Relaxed structures from a DFT study of these cases:
- tetrakis(dimethylamido)hafnium adsorbed on a full inhibitor layer of acetylacetone (enol) (bound by Hacac + OH* → C5H7O2* + H2O; 2.8 per nm²) on Cu2O(100) with 5.6 bridging OH per nm² (a model of copper's native oxide)
- the reaction [C5H7O2]* + Hf(NMe2)4 → NMe2* + [C5H7O2]Hf(NMe2)3* (Hf(NMe2)4 = tetrakis(dimethylamido)hafnium) at a full inhibitor layer of acetylacetone (enol) (bound by Hacac + OH* → C5H7O2* + H2O; 2.8 per nm²) on Cu2O(100) with 5.6 bridging OH per nm² (a model of copper's native oxide)
- the reaction O-H* + Hf(NMe2)4 → O-Hf(NMe2)3* + HNMe2 (Hf(NMe2)4 = tetrakis(dimethylamido)hafnium) at a full inhibitor layer of acetylacetone (enol) (bound by Hacac + OH* → C5H7O2* + H2O; 2.8 per nm²) on Cu2O(100) with 5.6 bridging OH per nm² (a model of copper's native oxide)
- the reaction Hf(NMe2)4 → Hf(NMe2)3* + NMe2* (Hf(NMe2)4 = tetrakis(dimethylamido)hafnium) at a full inhibitor layer of acetylacetone (enol) (bound by Hacac + OH* → C5H7O2* + H2O; 2.8 per nm²) on Cu2O(100) with 5.6 bridging OH per nm² (a model of copper's native oxide)
- tetrakis(dimethylamido)hafnium adsorbed on a full inhibitor layer of acetylacetone (enol) (bound by Hacac + OH* → C5H7O2* + H2O; 2.8 per nm²), less one molecule per cell, on Cu2O(100) with 5.6 bridging OH per nm² (a model of copper's native oxide)
- the reaction O-H* + Hf(NMe2)4 → O-Hf(NMe2)3* + HNMe2 (Hf(NMe2)4 = tetrakis(dimethylamido)hafnium) at a full inhibitor layer of acetylacetone (enol) (bound by Hacac + OH* → C5H7O2* + H2O; 2.8 per nm²), less one molecule per cell, on Cu2O(100) with 5.6 bridging OH per nm² (a model of copper's native oxide)
- the reaction [C5H7O2]* + Hf(NMe2)4 → NMe2* + [C5H7O2]Hf(NMe2)3* (Hf(NMe2)4 = tetrakis(dimethylamido)hafnium) at a full inhibitor layer of acetylacetone (enol) (bound by Hacac + OH* → C5H7O2* + H2O; 2.8 per nm²), less one molecule per cell, on Cu2O(100) with 5.6 bridging OH per nm² (a model of copper's native oxide)
- the reaction Hf(NMe2)4 → Hf(NMe2)3* + NMe2* (Hf(NMe2)4 = tetrakis(dimethylamido)hafnium) at a full inhibitor layer of acetylacetone (enol) (bound by Hacac + OH* → C5H7O2* + H2O; 2.8 per nm²), less one molecule per cell, on Cu2O(100) with 5.6 bridging OH per nm² (a model of copper's native oxide)

They can include metastable forms and reference structures, such as a clean host or a free molecule. Learned potentials proposed many of the starting structures, and made any amorphous part.

A slab (C20Cu64H40O44), relaxed in r2SCAN+rVV10 with the first 56 atoms held:
168
Lattice="11.9648 0 0 0 11.9648 0 0 0 27.5" pbc="T T F"
H 2.984 0.804 6.008
H 8.967 0.816 6.012
H 5.975 3.802 6.002
H 11.955 3.81 6.005
H 2.991 6.791 6.003
H 8.97 6.787 6
H 5.982 9.79 6.003
H 11.963 9.783 6.015
O 5.976 2.989 6.521
O 11.957 2.994 6.521
O 2.989 5.976 6.522
O 8.971 5.975 6.521
O 5.98 8.975 6.521
O 11.962 8.967 6.53
O 2.984 11.954 6.526
O 8.966 11.963 6.525
Cu 1.565 0.014 7.71
Cu 4.402 0.014 7.711
Cu 7.549 0.019 7.711
Cu 10.384 0.017 7.71
Cu 1.411 3.013 7.706
Cu 4.558 3.011 7.706
Cu 7.394 3.013 7.707
Cu 10.54 3.014 7.707
Cu 1.57 6.001 7.706
Cu 4.406 5.999 7.708
Cu 7.552 5.999 7.706
Cu 10.388 6.001 7.708
Cu 1.416 8.988 7.714
Cu 4.563 8.997 7.706
Cu 7.397 8.995 7.708
Cu 10.542 8.988 7.713
O 5.975 0.001 8.656
O 2.984 2.989 8.651
O 8.967 2.991 8.653
O 5.98 5.982 8.652
O 11.962 5.983 8.652
O 2.992 8.972 8.655
O 8.968 8.971 8.656
O 11.957 11.963 8.655
Cu 2.983 1.487 9.713
Cu 5.978 1.505 9.71
Cu 8.969 1.488 9.714
Cu 11.959 1.503 9.708
Cu 2.985 4.491 9.708
Cu 5.98 4.481 9.716
Cu 8.97 4.493 9.71
Cu 11.96 4.482 9.714
Cu 2.989 7.469 9.715
Cu 5.978 7.486 9.708
Cu 8.969 7.469 9.718
Cu 11.961 7.485 9.71
Cu 2.986 10.476 9.71
Cu 5.977 10.463 9.717
Cu 8.969 10.476 9.71
Cu 11.958 10.46 9.715
O 6.042 2.991 10.79
O 11.902 2.989 10.787
O 2.925 5.977 10.788
O 9.038 5.978 10.79
O 0.059 8.97 10.791
O 5.922 8.97 10.789
O 3.049 11.963 10.789
O 8.908 11.963 10.791
Cu 1.427 2.982 11.849
Cu 4.521 2.955 11.819
Cu 7.517 5.945 11.817
Cu 4.417 5.971 11.848
Cu 10.506 8.936 11.823
Cu 1.53 11.924 11.821
Cu 7.524 2.982 11.888
Cu 10.478 2.993 11.946
Cu 1.503 5.983 11.95
Cu 10.518 5.971 11.891
Cu 1.542 8.963 11.888
Cu 4.494 8.974 11.945
Cu 7.411 8.961 11.853
Cu 4.53 11.951 11.889
Cu 10.396 11.953 11.854
Cu 7.483 0.004 11.95
O 2.979 2.956 12.819
O 5.971 5.944 12.812
O 8.963 8.939 12.823
O 11.951 11.924 12.82
O 8.986 2.977 13.004
O 0.014 5.965 13.01
O 3.004 8.961 13.004
O 5.99 11.948 13.008
Cu 3.027 1.42 13.818
Cu 0.101 1.524 13.768
Cu 6.008 4.411 13.815
Cu 3.078 4.519 13.772
Cu 9.008 7.402 13.819
Cu 6.073 7.506 13.766
Cu 0.027 10.39 13.82
Cu 9.048 10.5 13.781
Cu 5.982 1.605 13.887
Cu 8.984 4.595 13.89
Cu 0.014 7.584 13.893
Cu 3.002 10.58 13.889
Cu 8.967 1.428 14.041
Cu 0.01 4.414 14.044
Cu 2.996 7.41 14.04
Cu 6.001 10.401 14.049
O 3.057 0.059 15.056
O 0.139 2.839 15.102
O 6.031 3.05 15.051
O 3.121 5.837 15.101
O 9.039 6.039 15.055
O 6.119 8.82 15.1
O 0.062 9.029 15.057
O 9.086 11.822 15.107
H 3.954 0.035 15.445
H 6.928 3.027 15.443
H 9.937 6.016 15.442
H 0.96 9.012 15.444
O 8.58 2.52 15.925
O 11.591 5.496 15.933
O 2.626 8.5 15.926
O 5.608 11.47 15.935
H 11.688 0.549 16.305
H 2.701 3.556 16.318
H 5.7 6.53 16.311
H 8.694 9.542 16.344
H 1.429 0.925 16.424
C 0.152 2.627 16.388
H 4.412 3.92 16.415
C 3.145 5.63 16.388
H 7.41 6.896 16.396
C 6.141 8.604 16.385
H 10.403 9.921 16.417
C 9.122 11.621 16.394
C 0.438 1.22 16.792
C 3.427 4.223 16.794
C 6.429 7.196 16.784
C 9.421 10.219 16.806
C 8.632 2.013 17.073
C 11.622 4.98 17.077
C 2.664 7.987 17.072
C 5.643 10.953 17.079
C 8.924 0.652 17.336
C 11.908 3.616 17.334
C 2.949 6.623 17.332
C 5.935 9.591 17.335
H 0.379 1.083 17.871
H 3.381 4.089 17.874
H 6.391 7.058 17.863
H 9.389 10.092 17.887
H 4.296 0.253 18.129
H 8.926 3.832 18.137
H 10.292 6.275 18.112
H 1.305 9.215 18.147
H 5.974 0.767 18.194
C 8.325 2.926 18.233
H 7.276 3.231 18.165
C 11.307 5.887 18.239
H 0.017 6.744 18.205
C 2.348 8.895 18.233
H 2.964 9.792 18.154
C 5.322 11.857 18.243
H 8.976 0.346 18.373
H 11.94 3.301 18.369
H 2.991 6.312 18.367
H 5.974 9.275 18.369
H 8.499 2.463 19.204
H 11.386 5.392 19.207
H 2.499 8.423 19.204
H 5.428 11.369 19.21

A slab (C23Cu64H58HfN4O43), relaxed in r2SCAN+rVV10 with the first 56 atoms held:
193
Lattice="11.9648 0 0 0 11.9648 0 0 0 30" pbc="T T F"
H 2.984 0.804 6.008
H 8.967 0.816 6.012
H 5.975 3.802 6.002
H 11.955 3.81 6.005
H 2.991 6.791 6.003
H 8.97 6.787 6
H 5.982 9.79 6.003
H 11.963 9.783 6.015
O 5.976 2.989 6.521
O 11.957 2.994 6.521
O 2.989 5.976 6.522
O 8.971 5.975 6.521
O 5.98 8.975 6.521
O 11.962 8.967 6.53
O 2.984 11.954 6.526
O 8.966 11.963 6.525
Cu 1.565 0.014 7.71
Cu 4.402 0.014 7.711
Cu 7.549 0.019 7.712
Cu 10.384 0.017 7.71
Cu 1.411 3.013 7.706
Cu 4.558 3.011 7.706
Cu 7.394 3.013 7.707
Cu 10.54 3.014 7.707
Cu 1.57 6.001 7.707
Cu 4.406 5.999 7.709
Cu 7.552 5.999 7.706
Cu 10.388 6.001 7.708
Cu 1.416 8.988 7.714
Cu 4.563 8.997 7.707
Cu 7.397 8.995 7.708
Cu 10.542 8.988 7.713
O 5.975 0.001 8.656
O 2.984 2.989 8.651
O 8.967 2.991 8.653
O 5.98 5.982 8.652
O 11.962 5.983 8.652
O 2.992 8.972 8.655
O 8.968 8.971 8.656
O 11.957 11.963 8.655
Cu 2.983 1.487 9.713
Cu 5.978 1.505 9.71
Cu 8.969 1.488 9.714
Cu 11.959 1.503 9.708
Cu 2.985 4.491 9.708
Cu 5.98 4.481 9.716
Cu 8.97 4.493 9.71
Cu 11.96 4.482 9.714
Cu 2.989 7.469 9.715
Cu 5.978 7.486 9.708
Cu 8.969 7.469 9.718
Cu 11.961 7.485 9.71
Cu 2.986 10.476 9.71
Cu 5.977 10.463 9.717
Cu 8.969 10.476 9.71
Cu 11.958 10.46 9.715
O 3.025 0 10.788
O 6.018 2.99 10.791
O 11.912 2.989 10.788
O 2.942 5.975 10.796
O 9.043 5.979 10.793
O 5.956 8.97 10.784
O 11.938 8.97 10.79
O 8.959 11.962 10.789
Cu 4.498 2.982 11.823
Cu 7.533 5.953 11.84
Cu 1.475 8.955 11.848
Cu 4.438 8.953 11.825
Cu 1.519 11.934 11.838
Cu 4.527 0.005 11.858
Cu 7.525 0.01 11.926
Cu 1.418 2.997 11.874
Cu 7.515 2.991 11.865
Cu 10.478 3.002 11.933
Cu 4.441 5.963 11.858
Cu 10.512 5.973 11.911
Cu 7.441 8.949 11.861
Cu 10.458 8.938 11.879
Cu 10.422 11.955 11.891
Cu 1.513 5.982 11.957
O 2.968 2.999 12.847
O 5.994 5.928 12.842
O 2.962 8.944 12.916
O 8.94 8.945 12.917
O 0.001 11.923 12.876
O 6.013 0.005 12.955
O 8.977 2.99 12.972
O 0.017 5.962 13.019
Cu 3.039 1.439 13.799
Cu 0.036 1.531 13.819
Cu 6.013 4.391 13.838
Cu 3.092 4.536 13.834
Cu 5.863 7.481 13.795
Cu 5.841 10.347 13.796
Cu 3.023 10.576 13.792
Cu 5.983 1.593 13.872
Cu 8.992 4.584 13.906
Cu 8.993 7.404 13.907
Cu 0.121 7.558 13.934
Cu 0.116 10.373 13.851
Cu 9.124 10.491 13.876
Cu 9.078 1.436 13.999
Cu 2.976 7.389 13.964
Cu 11.949 4.426 14.071
O 5.708 8.905 14.943
O 3.085 0.037 14.997
O 0.065 2.856 15.141
O 6.03 3.008 15.056
O 3.157 5.883 15.125
O 9.013 6.007 15.093
O 0.254 9.008 15.085
O 9.194 11.872 15.13
H 4.803 8.891 15.302
H 3.954 0.04 15.421
H 6.93 2.989 15.445
H 1.169 9.017 15.422
H 9.891 5.984 15.519
O 8.589 2.572 15.83
O 2.949 8.637 15.879
O 11.611 5.539 15.984
H 0.05 0.575 16.351
H 1.719 1.09 16.429
C 0.313 2.687 16.414
C 3.34 5.746 16.408
H 10.691 10.064 16.399
C 9.416 11.777 16.416
H 2.932 3.661 16.453
H 4.637 4.066 16.454
H 5.116 11.03 16.486
H 7.187 7.58 16.647
H 8.987 9.711 16.628
H 6.8 10.561 16.587
H 6.372 0.321 16.651
C 0.716 1.309 16.814
C 3.664 4.365 16.862
C 9.78 10.417 16.899
C 8.905 2.192 16.986
C 2.975 8.144 17.043
C 6.074 11.276 16.977
C 11.928 5.072 17.103
C 9.327 0.876 17.296
C 0.267 3.705 17.345
C 3.242 6.784 17.32
H 5.813 8.099 17.622
H 9.035 4.183 17.725
C 6.783 7.581 17.667
H 9.448 7.566 17.686
H 0.701 1.179 17.896
H 3.675 4.283 17.948
H 0.02 7.037 17.94
H 2.213 9.964 17.851
H 6.579 6.536 17.95
H 9.912 10.391 17.98
C 8.766 3.195 18.101
C 2.736 9.074 18.201
H 9.564 0.659 18.328
C 0.003 6.005 18.287
H 7.713 3.237 18.401
H 0.517 3.432 18.362
H 3.345 6.512 18.362
N 5.953 11.18 18.412
H 4.013 0.07 18.466
N 7.673 8.235 18.612
H 3.699 9.387 18.627
H 5.342 1.217 18.706
C 8.961 7.594 18.672
C 5.01 0.189 18.921
H 0.867 5.805 18.923
H 11.071 5.852 18.895
H 9.363 2.94 18.977
H 8.869 6.55 19.011
H 2.173 8.59 19.001
H 9.626 8.118 19.364
Hf 6.79 9.754 19.607
H 4.89 0.097 20.006
H 5.322 7.021 20.028
H 7.931 0.739 20.169
H 3.776 7.564 20.708
H 9.52 0.336 20.848
C 4.871 7.595 20.841
N 8.109 10.725 20.814
C 8.437 0.159 20.944
N 5.372 8.949 20.851
H 5.091 7.072 21.784
H 8.425 8.866 21.75
H 3.701 9.85 21.802
H 9.818 9.956 21.809
H 8.136 0.559 21.925
C 4.789 9.722 21.925
C 8.719 9.918 21.852
H 5.237 10.72 21.974
H 4.95 9.245 22.905
H 8.417 10.244 22.859

A slab (C23Cu64H58HfN4O43), relaxed in r2SCAN+rVV10 with the first 56 atoms held:
193
Lattice="11.9648 0 0 0 11.9648 0 0 0 30" pbc="T T F"
H 2.984 0.804 6.008
H 8.967 0.816 6.012
H 5.975 3.802 6.002
H 11.955 3.81 6.005
H 2.991 6.791 6.003
H 8.97 6.787 6
H 5.982 9.79 6.003
H 11.963 9.783 6.015
O 5.976 2.989 6.521
O 11.957 2.994 6.521
O 2.989 5.976 6.522
O 8.971 5.975 6.521
O 5.98 8.975 6.521
O 11.962 8.967 6.53
O 2.984 11.954 6.526
O 8.966 11.963 6.525
Cu 1.565 0.014 7.71
Cu 4.402 0.014 7.711
Cu 7.549 0.019 7.712
Cu 10.384 0.017 7.71
Cu 1.411 3.013 7.706
Cu 4.558 3.011 7.706
Cu 7.394 3.013 7.707
Cu 10.54 3.014 7.707
Cu 1.57 6.001 7.707
Cu 4.406 5.999 7.709
Cu 7.552 5.999 7.706
Cu 10.388 6.001 7.708
Cu 1.416 8.988 7.714
Cu 4.563 8.997 7.707
Cu 7.397 8.995 7.708
Cu 10.542 8.988 7.713
O 5.975 0.001 8.656
O 2.984 2.989 8.651
O 8.967 2.991 8.653
O 5.98 5.982 8.652
O 11.962 5.983 8.652
O 2.992 8.972 8.655
O 8.968 8.971 8.656
O 11.957 11.963 8.655
Cu 2.983 1.487 9.713
Cu 5.978 1.505 9.71
Cu 8.969 1.488 9.714
Cu 11.959 1.503 9.708
Cu 2.985 4.491 9.708
Cu 5.98 4.481 9.716
Cu 8.97 4.493 9.71
Cu 11.96 4.482 9.714
Cu 2.989 7.469 9.715
Cu 5.978 7.486 9.708
Cu 8.969 7.469 9.718
Cu 11.961 7.485 9.71
Cu 2.986 10.476 9.71
Cu 5.977 10.463 9.717
Cu 8.969 10.476 9.71
Cu 11.958 10.46 9.715
O 8.978 -0.001 10.797
O 0.023 2.99 10.799
O 5.901 2.992 10.783
O 2.938 5.973 10.788
O 9.009 5.98 10.79
O 6.021 8.973 10.786
O 11.938 8.968 10.785
O 3.032 11.959 10.791
Cu 7.426 2.957 11.81
Cu 4.44 6.032 11.837
Cu 7.474 6.039 11.803
Cu 1.498 8.931 11.806
Cu 10.463 0.034 11.882
Cu 4.402 2.887 11.855
Cu 10.507 2.983 11.891
Cu 1.496 5.889 11.925
Cu 10.494 5.93 11.884
Cu 4.538 8.954 11.864
Cu 7.479 9.037 11.902
Cu 10.474 8.98 11.89
Cu 1.533 11.936 11.851
Cu 4.531 11.906 11.868
Cu 7.52 11.945 11.915
Cu 1.454 2.912 11.951
O 8.94 2.937 12.838
O 5.963 6.164 12.846
O 3.001 8.86 12.858
O 0.029 11.962 12.906
O 2.955 2.805 13.002
O 0 5.843 12.985
O 8.982 9.077 12.959
O 6.019 11.867 12.963
Cu 3.222 4.538 13.637
Cu 5.917 4.531 13.694
Cu 8.811 4.538 13.74
Cu 5.852 1.56 13.757
Cu 8.859 7.467 13.81
Cu 0.178 10.346 13.78
Cu 3.045 10.407 13.84
Cu 9.161 1.448 13.929
Cu 0.087 1.53 13.926
Cu 0.198 7.439 13.876
Cu 2.981 7.355 13.911
Cu 5.961 7.682 13.901
Cu 5.849 10.306 13.936
Cu 9.376 10.562 13.947
Cu 3.106 1.231 13.959
Cu 11.807 4.33 14.075
O 5.825 3.082 14.817
O 8.752 5.992 14.878
O 3.14 5.869 15.019
O 0.384 8.924 14.961
O 9.52 0.016 15.132
O 3.036 11.742 15.086
O 0.046 2.843 15.261
H 6.683 3.032 15.295
H 1.304 8.977 15.266
O 5.988 8.978 15.288
H 9.614 5.95 15.351
H 6.925 9.011 15.541
O 8.281 2.449 15.689
H 3.761 11.523 15.741
O 11.148 5.467 15.828
H 5.325 6.272 15.762
H 2.401 3.474 15.878
H 5.597 0.914 16.042
C 2.817 5.535 16.235
H 6.721 11.508 16.197
H 4.049 3.83 16.319
C 9.898 0.107 16.385
H 1.24 0.943 16.36
H 6.943 5.894 16.361
H 11.797 11.139 16.43
C 3.009 4.094 16.544
O 3.259 8.467 16.488
H 8.718 9.238 16.45
H 10.469 10.018 16.511
C 0.184 2.805 16.558
C 5.954 0.12 16.723
C 5.889 6.023 16.665
C 8.697 2.246 16.856
C 10.803 10.992 16.866
H 5.551 5.029 17.002
C 11.24 5.082 17.025
H 7.924 7.752 16.985
C 0.861 1.607 17.139
C 9.521 1.145 17.209
C 2.309 6.417 17.175
C 2.401 7.818 17.184
N 4.866 11.242 17.184
H 3.576 0.956 17.263
C 8.269 8.729 17.334
C 11.754 3.825 17.405
H 0.678 8.998 17.432
H 8.232 4.217 17.506
H 6.459 0.64 17.556
H 2.784 3.864 17.582
Hf 5.187 9.081 17.566
N 5.721 7.027 17.679
H 0.184 1.06 17.793
H 1.702 1.927 17.754
H 11.065 7.044 17.822
C 3.932 0.131 17.899
C 8.27 3.21 17.924
N 7.198 9.476 17.933
H 1.822 5.96 18.027
H 9.104 8.562 18.032
H 10.887 10.979 17.953
H 9.669 6.019 18.102
C 10.765 6.03 18.086
C 1.479 8.604 18.066
H 9.87 1.101 18.232
H 7.25 2.957 18.233
H 3.058 11.531 18.237
H 8.366 11.192 18.406
H 11.889 3.639 18.464
H 2.016 9.44 18.514
H 7.485 6.368 18.662
H 4.39 0.608 18.783
H 8.912 3.184 18.803
H 1.027 7.988 18.841
C 6.419 6.587 18.866
C 7.682 10.466 18.864
H 11.12 5.772 19.084
H 5.988 5.652 19.267
H 6.853 11.036 19.287
H 3.781 7.076 19.449
N 4.383 9.091 19.476
H 6.389 7.342 19.652
H 8.221 9.993 19.704
H 4.927 11.052 20.018
C 3.827 7.925 20.132
C 4.459 10.167 20.44
H 2.814 8.124 20.517
H 3.461 10.462 20.807
H 4.435 7.625 21.001
H 5.044 9.867 21.325

A slab (C23Cu64H58HfN4O43), relaxed in r2SCAN+rVV10 with the first 56 atoms held:
193
Lattice="11.9648 0 0 0 11.9648 0 0 0 30" pbc="T T F"
H 2.984 0.804 6.008
H 8.967 0.816 6.012
H 5.975 3.802 6.002
H 11.955 3.81 6.005
H 2.991 6.791 6.003
H 8.97 6.787 6
H 5.982 9.79 6.003
H 11.963 9.783 6.015
O 5.976 2.989 6.521
O 11.957 2.994 6.521
O 2.989 5.976 6.522
O 8.971 5.975 6.521
O 5.98 8.975 6.521
O 11.962 8.967 6.53
O 2.984 11.954 6.526
O 8.966 11.963 6.525
Cu 1.565 0.014 7.71
Cu 4.402 0.014 7.711
Cu 7.549 0.019 7.712
Cu 10.384 0.017 7.71
Cu 1.411 3.013 7.706
Cu 4.558 3.011 7.706
Cu 7.394 3.013 7.707
Cu 10.54 3.014 7.707
Cu 1.57 6.001 7.707
Cu 4.406 5.999 7.709
Cu 7.552 5.999 7.706
Cu 10.388 6.001 7.708
Cu 1.416 8.988 7.714
Cu 4.563 8.997 7.707
Cu 7.397 8.995 7.708
Cu 10.542 8.988 7.713
O 5.975 0.001 8.656
O 2.984 2.989 8.651
O 8.967 2.991 8.653
O 5.98 5.982 8.652
O 11.962 5.983 8.652
O 2.992 8.972 8.655
O 8.968 8.971 8.656
O 11.957 11.963 8.655
Cu 2.983 1.487 9.713
Cu 5.978 1.505 9.71
Cu 8.969 1.488 9.714
Cu 11.959 1.503 9.708
Cu 2.985 4.491 9.708
Cu 5.98 4.481 9.716
Cu 8.97 4.493 9.71
Cu 11.96 4.482 9.714
Cu 2.989 7.469 9.715
Cu 5.978 7.486 9.708
Cu 8.969 7.469 9.718
Cu 11.961 7.485 9.71
Cu 2.986 10.476 9.71
Cu 5.977 10.463 9.717
Cu 8.969 10.476 9.71
Cu 11.958 10.46 9.715
O 3.027 0 10.789
O 6.025 2.99 10.791
O 11.908 2.989 10.787
O 2.941 5.975 10.796
O 9.043 5.978 10.794
O 5.949 8.971 10.783
O 11.954 8.97 10.789
O 8.952 11.962 10.788
Cu 4.503 2.98 11.82
Cu 7.533 5.954 11.842
Cu 4.438 8.961 11.833
Cu 1.52 11.928 11.84
Cu 4.527 0.009 11.86
Cu 7.522 0.015 11.932
Cu 1.419 2.99 11.866
Cu 7.52 2.992 11.869
Cu 10.477 2.999 11.934
Cu 4.439 5.964 11.859
Cu 10.514 5.975 11.911
Cu 7.44 8.936 11.851
Cu 10.47 8.93 11.87
Cu 1.485 8.96 11.856
Cu 10.418 11.944 11.886
Cu 1.513 5.988 11.958
O 2.969 2.986 12.838
O 5.991 5.932 12.842
O 8.944 8.921 12.896
O 2.968 8.957 12.931
O 11.961 11.904 12.869
O 6.011 0.02 12.962
O 8.98 2.988 12.98
O 0.018 5.975 13.022
Cu 3.051 1.436 13.805
Cu 0.022 1.521 13.797
Cu 6.025 4.399 13.843
Cu 3.079 4.531 13.815
Cu 5.869 7.489 13.793
Cu 5.865 10.366 13.811
Cu 9.075 10.478 13.845
Cu 3.033 10.586 13.811
Cu 5.999 1.601 13.889
Cu 9.002 4.585 13.908
Cu 9.008 7.39 13.901
Cu 0.117 7.569 13.944
Cu 0.116 10.366 13.863
Cu 9.048 1.434 14.009
Cu 2.988 7.399 13.972
Cu 11.954 4.434 14.066
O 5.736 8.915 14.945
O 3.11 0.047 15.016
O 0.059 2.851 15.114
O 6.054 3.021 15.067
O 3.147 5.875 15.11
O 9.034 6.004 15.1
O 0.245 9.011 15.107
O 9.134 11.848 15.112
H 4.836 8.906 15.316
H 3.986 0.048 15.426
H 1.159 9.015 15.446
H 6.954 3.004 15.454
H 9.913 5.976 15.522
O 8.615 2.563 15.855
O 2.962 8.625 15.888
O 11.641 5.532 15.994
H 11.888 0.557 16.311
H 1.613 1.01 16.382
C 0.265 2.656 16.391
H 2.871 3.649 16.422
H 4.586 4.015 16.424
C 3.325 5.724 16.391
H 10.534 9.976 16.395
C 9.3 11.716 16.403
H 8.813 9.654 16.542
H 7.143 7.5 16.625
H 6.58 10.445 16.665
H 6.227 0.212 16.827
C 0.621 1.26 16.776
C 3.619 4.332 16.835
H 4.906 10.98 16.764
C 9.609 10.335 16.865
C 8.855 2.136 17.013
C 3.009 8.123 17.047
C 11.93 5.039 17.11
C 5.924 11.168 17.152
C 9.207 0.795 17.305
C 0.22 3.66 17.337
C 3.248 6.757 17.312
H 9.434 7.476 17.6
C 6.764 7.455 17.653
H 5.79 7.966 17.655
H 9.05 4.092 17.827
H 0.607 1.12 17.856
H 3.63 4.242 17.92
H 6.576 6.397 17.895
H 2.217 9.903 17.91
H 0.038 6.99 17.98
H 9.696 10.279 17.95
C 8.701 3.11 18.151
C 2.833 9.056 18.215
H 9.388 0.544 18.341
C 0.031 5.952 18.309
H 7.635 3.206 18.386
H 0.443 3.364 18.355
H 3.358 6.475 18.351
H 3.813 9.447 18.518
C 8.97 7.449 18.598
N 7.673 8.076 18.601
N 5.961 11.032 18.589
H 4.083 0.004 18.905
H 0.914 5.745 18.914
H 11.12 5.783 18.942
H 8.899 6.389 18.887
H 5.486 1.082 19.006
H 9.225 2.795 19.053
H 2.398 8.559 19.082
C 5.133 0.064 19.233
H 9.644 7.948 19.299
Hf 6.84 9.554 19.691
H 5.405 6.804 20.041
H 8.003 0.507 20.29
H 5.146 11.912 20.322
H 3.864 7.328 20.746
H 9.638 0.086 20.834
C 4.959 7.343 20.88
N 8.225 10.474 20.862
N 5.472 8.692 20.957
C 8.565 11.869 21.006
H 8.607 8.591 21.718
H 10.015 9.662 21.664
H 5.173 6.773 21.797
C 8.924 9.636 21.815
H 3.79 9.554 21.925
H 8.339 0.277 22.018
C 4.875 9.418 22.057
H 5.323 10.411 22.16
H 8.727 9.941 22.854
H 5.022 8.895 23.015
